Relaxed structures: Cmcm NbB(001) on P21/m MoTe2(001)

6 cells of NbB(001) on 4 of MoTe2(001), with [510] along [1-20]; the film is strained by +2.8% and +0.0% in the plane and −0.6% along its normal. The learned potential PET-MAD placed the film on the substrate, for up to three pairs of terminations. DFT then relaxed up to 6 Å on each side of the interface, with the rest of the substrate held and the rest of the film rigid, and the same atoms of each slab alone.

The interface (48 B, 16 Mo, 48 Nb and 32 Te atoms), relaxed in r2SCAN+rVV10:
144
Lattice="6.9945 6.3308 0 -6.9945 6.3308 0 0 0 38.4" pbc="T T F"
Te -0.874 3.628 7.092
Te 2.623 3.628 7.092
Te -0.874 9.959 7.092
Te 2.623 9.959 7.092
Te -6.12 6.771 7.664
Te -2.623 6.771 7.664
Te 0.874 6.771 7.664
Te 4.371 6.771 7.664
Mo -2.622 4.297 9.04
Mo 0.876 4.297 9.04
Mo 4.373 4.297 9.04
Mo 0.876 10.628 9.04
Mo -0.877 2.01 9.243
Mo -4.374 8.34 9.243
Mo -0.877 8.34 9.243
Mo 2.62 8.34 9.243
Te -4.378 5.863 10.591
Te -0.881 5.863 10.591
Te 2.616 5.863 10.591
Te 6.113 5.863 10.591
Te -2.623 2.672 11.193
Te 0.874 2.672 11.193
Te -2.623 9.003 11.193
Te 0.874 9.003 11.193
Te -2.625 5.237 14.148
Te 0.86 5.185 14.146
Te 0.889 11.672 14.135
Te 4.315 5.275 14.174
Te 2.613 8.468 14.647
Te -4.378 8.435 14.704
Te -0.904 8.43 14.678
Te -0.872 1.987 14.868
Mo -0.843 10.93 16.035
Mo -0.88 4.541 16.102
Mo 2.596 4.533 16.131
Mo -4.41 4.615 16.098
Mo -2.7 6.895 16.247
Mo 0.921 6.931 16.168
Mo 4.149 6.898 16.297
Mo -5.926 6.863 16.357
Te 0.837 9.398 17.609
Te -2.699 3.055 17.672
Te -2.56 9.338 17.68
Te 0.829 3.022 17.757
Te 6.046 6.217 18.142
Te -0.824 6.294 18.052
Te 2.441 6.169 18.205
Te -4.245 6.118 18.428
Nb 0.565 1.038 20.323
Nb -0.653 10.491 20.302
Nb -3.038 4.172 20.401
Nb 1.73 4.165 20.358
Nb -1.909 7.363 20.398
B -2.057 2.025 20.619
B -5.527 5.152 20.572
B -0.924 5.162 20.571
B 3.836 5.172 20.624
Nb 2.801 7.404 20.573
B -4.322 8.335 20.63
B 0.278 8.321 20.589
Nb -0.679 3.325 21.94
B 1.68 2.378 22.031
B 2.844 5.541 22.038
B -1.861 5.553 22.016
Nb -4.209 6.473 22.015
Nb 0.448 6.468 21.954
Nb 5.147 6.489 21.968
B -0.691 8.709 22.006
Nb -3.019 9.646 21.989
Nb 1.618 9.647 21.968
B 0.483 11.88 21.985
B 4.022 8.741 22.072
Nb 0.427 1.058 23.549
B -1.994 2.021 23.594
Nb -3.07 4.23 23.572
Nb 1.593 4.223 23.558
B -5.504 5.178 23.587
B -0.84 5.175 23.579
B 3.83 5.184 23.594
Nb -1.903 7.39 23.563
Nb 2.765 7.391 23.58
B -4.335 8.35 23.596
B 0.321 8.341 23.584
Nb -0.737 10.558 23.551
B 1.708 2.369 25.147
Nb -0.711 3.321 25.135
Nb -4.21 6.489 25.142
Nb 0.451 6.482 25.132
Nb 5.12 6.485 25.139
B -0.623 8.702 25.148
Nb 1.62 9.649 25.136
Nb -3.042 9.651 25.138
B 0.543 11.866 25.144
B -1.786 5.533 25.15
B 2.877 5.528 25.153
B 4.048 8.703 25.158
Nb 0.414 1.069 26.709
B -2.001 2.013 26.71
Nb -3.083 4.234 26.709
Nb 1.58 4.234 26.709
B -5.498 5.178 26.71
B -0.835 5.178 26.71
B 3.828 5.178 26.71
Nb -1.917 7.4 26.709
Nb 2.746 7.4 26.709
B -4.332 8.343 26.71
B 0.331 8.343 26.71
Nb -0.751 10.565 26.709
B 1.714 2.375 28.273
Nb -0.708 3.324 28.293
B -1.784 5.54 28.273
B 2.879 5.54 28.273
Nb -4.205 6.489 28.293
Nb 0.458 6.489 28.293
Nb 5.121 6.489 28.293
B -0.618 8.705 28.273
B 4.045 8.705 28.273
Nb -3.04 9.655 28.293
Nb 1.623 9.655 28.293
B 0.548 11.871 28.273
B -1.976 2.007 29.831
B -5.473 5.172 29.831
B -0.81 5.172 29.831
B 3.853 5.172 29.831
B -4.307 8.338 29.831
B 0.356 8.338 29.831
Nb 0.401 1.076 29.907
Nb -3.096 4.241 29.907
Nb 1.567 4.241 29.907
Nb -1.931 7.407 29.907
Nb 2.732 7.407 29.907
Nb -0.765 10.572 29.907
B 1.802 2.34 31.319
B -1.695 5.506 31.319
B 2.968 5.505 31.319
B -0.529 8.671 31.319
B 4.134 8.671 31.319
B 0.637 11.836 31.319
Nb -0.784 3.357 31.391
Nb -4.281 6.522 31.391
Nb 0.382 6.522 31.391
Nb 5.045 6.522 31.391
Nb -3.116 9.687 31.391
Nb 1.548 9.687 31.391

The strained slab of Cmcm NbB(001) alone (48 B and 48 Nb atoms), relaxed in r2SCAN+rVV10:
96
Lattice="6.9945 6.3308 0 -6.9945 6.3308 0 0 0 24" pbc="T T F"
Nb 0.484 1.003 6.575
B -2.095 2.009 6.634
Nb -3.013 4.168 6.575
Nb 1.65 4.168 6.575
B -5.592 5.175 6.634
B -0.929 5.175 6.634
B 3.734 5.175 6.634
Nb -1.847 7.334 6.575
Nb 2.816 7.334 6.575
B -4.426 8.34 6.634
B 0.237 8.34 6.634
Nb -0.682 10.499 6.575
Nb -0.699 3.276 8.023
Nb -4.197 6.441 8.023
Nb 0.466 6.441 8.023
Nb 5.129 6.441 8.023
Nb -3.031 9.607 8.023
Nb 1.632 9.607 8.023
B 1.672 2.351 8.121
B -1.825 5.516 8.121
B 2.837 5.516 8.121
B -0.66 8.682 8.121
B 4.003 8.681 8.121
B 0.506 11.847 8.121
Nb 0.426 1.026 9.645
Nb -3.071 4.191 9.645
Nb 1.592 4.191 9.645
Nb -1.905 7.356 9.645
Nb 2.758 7.356 9.645
Nb -0.739 10.522 9.645
B -2.002 1.98 9.659
B -5.499 5.146 9.659
B -0.836 5.146 9.659
B 3.827 5.146 9.659
B -4.334 8.311 9.659
B 0.329 8.311 9.659
B 1.707 2.339 11.23
Nb -0.717 3.289 11.21
B -1.79 5.504 11.23
B 2.873 5.504 11.23
Nb -4.214 6.455 11.21
Nb 0.449 6.455 11.21
Nb 5.112 6.455 11.21
B -0.624 8.669 11.23
B 4.039 8.669 11.23
Nb -3.049 9.62 11.21
Nb 1.614 9.62 11.21
B 0.542 11.835 11.23
Nb 0.409 1.039 12.785
B -2.006 1.983 12.785
Nb -3.089 4.205 12.785
Nb 1.574 4.205 12.785
B -5.504 5.148 12.785
B -0.841 5.148 12.785
B 3.822 5.148 12.785
Nb -1.923 7.37 12.785
Nb 2.74 7.37 12.785
B -4.338 8.313 12.785
B 0.325 8.313 12.785
Nb -0.757 10.535 12.785
B 1.708 2.345 14.348
B -1.789 5.51 14.348
B 2.874 5.51 14.348
B -0.624 8.675 14.348
B 4.039 8.675 14.348
B 0.542 11.841 14.348
Nb -0.714 3.294 14.368
Nb -4.211 6.46 14.368
Nb 0.452 6.46 14.368
Nb 5.115 6.459 14.368
Nb -3.045 9.625 14.368
Nb 1.618 9.625 14.368
B -1.981 1.977 15.907
B -5.479 5.143 15.907
B -0.816 5.143 15.907
B 3.847 5.143 15.907
B -4.313 8.308 15.907
B 0.35 8.308 15.907
Nb 0.395 1.046 15.983
Nb -3.102 4.211 15.983
Nb 1.561 4.211 15.983
Nb -1.936 7.377 15.983
Nb 2.727 7.377 15.983
Nb -0.77 10.542 15.983
B 1.797 2.31 17.395
B -1.701 5.476 17.395
B 2.962 5.476 17.395
B -0.535 8.641 17.395
B 4.128 8.641 17.395
B 0.631 11.806 17.395
Nb -0.79 3.327 17.466
Nb -4.287 6.492 17.466
Nb 0.376 6.492 17.466
Nb 5.039 6.492 17.466
Nb -3.121 9.658 17.466
Nb 1.542 9.658 17.466

The interface (48 B, 16 Mo, 48 Nb and 32 Te atoms), relaxed in r2SCAN+rVV10:
144
Lattice="6.9945 6.3308 0 -6.9945 6.3308 0 0 0 38.4" pbc="T T F"
Te -2.618 5.041 6.957
Te 0.879 5.041 6.957
Te 4.376 5.041 6.957
Te 0.879 11.372 6.957
Te -0.872 1.897 7.527
Te -4.369 8.228 7.527
Te -0.872 8.228 7.527
Te 2.625 8.228 7.527
Mo -4.368 4.376 8.907
Mo -0.871 4.376 8.907
Mo 2.627 4.376 8.907
Mo -0.871 10.707 8.907
Mo -6.121 6.663 9.107
Mo -2.623 6.663 9.107
Mo 0.874 6.663 9.107
Mo 4.371 6.663 9.107
Te -2.622 2.803 10.456
Te 0.876 2.803 10.456
Te -2.622 9.134 10.456
Te 0.875 9.134 10.456
Te -4.372 5.999 11.056
Te -0.874 5.999 11.056
Te 2.623 5.999 11.056
Te 6.12 5.999 11.056
Te 2.63 3.462 13.918
Te -0.881 9.66 13.88
Te 2.667 9.687 13.916
Te -0.812 3.5 14.116
Te -6.14 6.549 14.489
Te -2.672 6.506 14.467
Te 4.47 6.569 14.495
Te 0.926 6.584 14.631
Mo 4.398 4.061 15.843
Mo 0.864 10.368 15.793
Mo -2.731 4.102 15.944
Mo 1.069 4.095 16.003
Mo -4.415 8.084 16.007
Mo -1.062 8.052 16.037
Mo 2.833 8.066 16.068
Mo -0.78 1.789 16.16
Te 6.147 5.605 17.404
Te -4.459 5.629 17.469
Te -0.869 5.623 17.518
Te 2.81 5.642 17.567
Te 0.861 8.699 17.815
Te -2.581 2.471 18.017
Te -2.705 8.733 17.961
Te 1.005 2.399 18.095
Nb -5.228 5.696 20.465
Nb -0.63 5.692 20.489
Nb 4.046 5.713 20.472
Nb -4.117 8.875 20.502
Nb -1.819 2.542 20.63
Nb 0.552 8.867 20.583
B 0.291 3.553 20.678
B -3.165 6.707 20.651
B 1.466 6.704 20.661
B 6.131 6.716 20.685
B -1.985 9.88 20.683
B 2.655 9.877 20.67
Nb 1.684 4.828 22.038
Nb -0.64 11.159 22.05
Nb 0.517 1.641 22.062
B 4.045 3.903 22.108
Nb -2.98 4.833 22.051
B 5.209 7.046 22.148
B -4.123 7.072 22.103
B 0.536 7.055 22.128
Nb -1.809 7.98 22.052
Nb 2.841 7.976 22.054
B 1.709 10.248 22.125
B -0.618 3.91 22.151
Nb -1.854 2.57 23.678
Nb 2.811 2.576 23.653
B 0.383 3.526 23.68
Nb -5.349 5.743 23.66
Nb -0.687 5.741 23.666
Nb 3.972 5.73 23.657
B -3.118 6.694 23.675
B 1.544 6.687 23.681
B 6.208 6.688 23.685
Nb 0.479 8.902 23.671
B -1.95 9.859 23.677
B 2.711 9.857 23.682
Nb 0.505 1.665 25.232
B -0.568 3.882 25.249
B 4.094 3.878 25.242
Nb -2.994 4.833 25.231
Nb 1.67 4.83 25.23
B -4.067 7.049 25.241
B 0.597 7.044 25.247
B 5.259 7.04 25.249
Nb -1.827 7.998 25.231
Nb 2.835 7.994 25.232
B 1.763 10.213 25.246
Nb -0.661 11.163 25.232
Nb -1.866 2.581 26.805
Nb 2.797 2.581 26.805
B 0.382 3.524 26.806
Nb -5.363 5.746 26.805
Nb -0.7 5.746 26.805
Nb 3.963 5.746 26.805
B -3.115 6.69 26.806
B 1.548 6.69 26.806
B 6.211 6.69 26.806
Nb 0.465 8.912 26.805
B -1.95 9.855 26.806
B 2.713 9.855 26.806
Nb 0.509 1.67 28.389
B -0.567 3.886 28.369
B 4.096 3.886 28.369
Nb -2.988 4.836 28.389
Nb 1.675 4.836 28.389
B -4.064 7.052 28.369
B 0.599 7.052 28.369
B 5.262 7.052 28.369
Nb -1.823 8.001 28.389
Nb 2.84 8.001 28.389
B 1.765 10.217 28.369
Nb -0.657 11.167 28.389
B 0.407 3.519 29.927
B -3.09 6.684 29.927
B 1.573 6.684 29.927
B 6.236 6.684 29.927
B -1.925 9.85 29.927
B 2.738 9.85 29.927
Nb -1.879 2.588 30.003
Nb 2.784 2.587 30.003
Nb -5.377 5.753 30.003
Nb -0.714 5.753 30.003
Nb 3.949 5.753 30.003
Nb 0.452 8.918 30.003
B -0.478 3.852 31.415
B 4.185 3.852 31.415
B -3.975 7.017 31.415
B 0.688 7.017 31.415
B 5.351 7.017 31.415
B 1.853 10.183 31.415
Nb 0.433 1.703 31.487
Nb -3.065 4.868 31.487
Nb 1.598 4.868 31.487
Nb -1.899 8.034 31.487
Nb 2.764 8.034 31.487
Nb -0.733 11.199 31.487
